Relaxed surfaces of RbAgF4 (I4/mcm)

Miller indices refer to the conventional cell with roughly a = 6.0 Å, c = 12.0 Å. A slab's termination, or an adsorbate's site, needn't be the most stable one. Unless it was free, the lattice is the bulk crystal's, which may come from another functional.

A (102) slab (12 Ag, 48 F and 12 Rb atoms), relaxed in r2SCAN+rVV10 with the first 28 atoms held:
72
Lattice="5.8433 0 0 0 16.9717 0 0 0 29.7441" pbc="T T F"
F 0.975 6.616 12.187
F 4.869 15.102 12.187
F 1.947 0.735 13.32
F 3.896 9.221 13.32
F 4.869 5.274 13.601
F 0.975 13.76 13.601
Rb 0 2.67 13.813
Ag 0 6.912 13.813
Rb 0 11.155 13.813
Ag 0 15.398 13.813
F 4.869 0.065 14.025
F 0.975 8.551 14.025
F 1.947 4.604 14.306
F 3.896 13.09 14.306
F 4.869 7.209 15.438
F 0.975 15.695 15.438
F 3.896 3.262 15.72
F 1.947 11.748 15.72
Rb 2.922 0.658 15.931
Ag 2.922 4.901 15.931
Rb 2.922 9.144 15.931
Ag 2.922 13.386 15.931
F 1.947 6.539 16.143
F 3.896 15.025 16.143
F 0.975 2.593 16.425
F 4.869 11.078 16.425
F 3.896 5.197 17.557
F 1.947 13.683 17.557
F 5.256 1.491 8.392
F 0.587 9.977 8.392
F 4.425 4.061 9.154
F 1.418 12.547 9.154
Rb 5.598 7.361 9.48
Rb 0.246 15.846 9.48
Ag 5.596 2.693 9.827
Ag 0.248 11.179 9.827
F 2.238 8.187 10.037
F 3.605 16.673 10.037
F 0.958 1.382 10.571
F 4.886 9.868 10.571
F 0.191 3.917 11.251
F 5.652 12.403 11.251
Ag 2.871 0.239 11.717
F 3.895 1.881 11.726
Rb 2.943 4.589 11.678
F 4.023 7.12 11.698
Ag 2.972 8.725 11.717
F 1.949 10.367 11.726
Rb 2.9 13.075 11.678
F 1.82 15.606 11.698
F 4.87 1.446 18.018
Ag 0.051 3.088 18.027
F 1.102 4.693 18.046
F 0.973 9.932 18.018
Ag 5.793 11.574 18.027
F 4.742 13.179 18.046
Rb 0.021 7.224 18.067
Rb 5.822 15.71 18.067
F 3.113 7.896 18.493
F 2.73 16.382 18.493
F 1.964 1.945 19.173
F 3.879 10.431 19.173
F 5.16 3.626 19.707
F 0.683 12.112 19.707
Ag 3.169 0.634 19.917
Ag 2.674 9.12 19.917
Rb 2.676 4.452 20.264
Rb 3.167 12.938 20.264
F 1.503 7.752 20.59
F 4.34 16.238 20.59
F 3.509 1.836 21.352
F 2.334 10.322 21.352
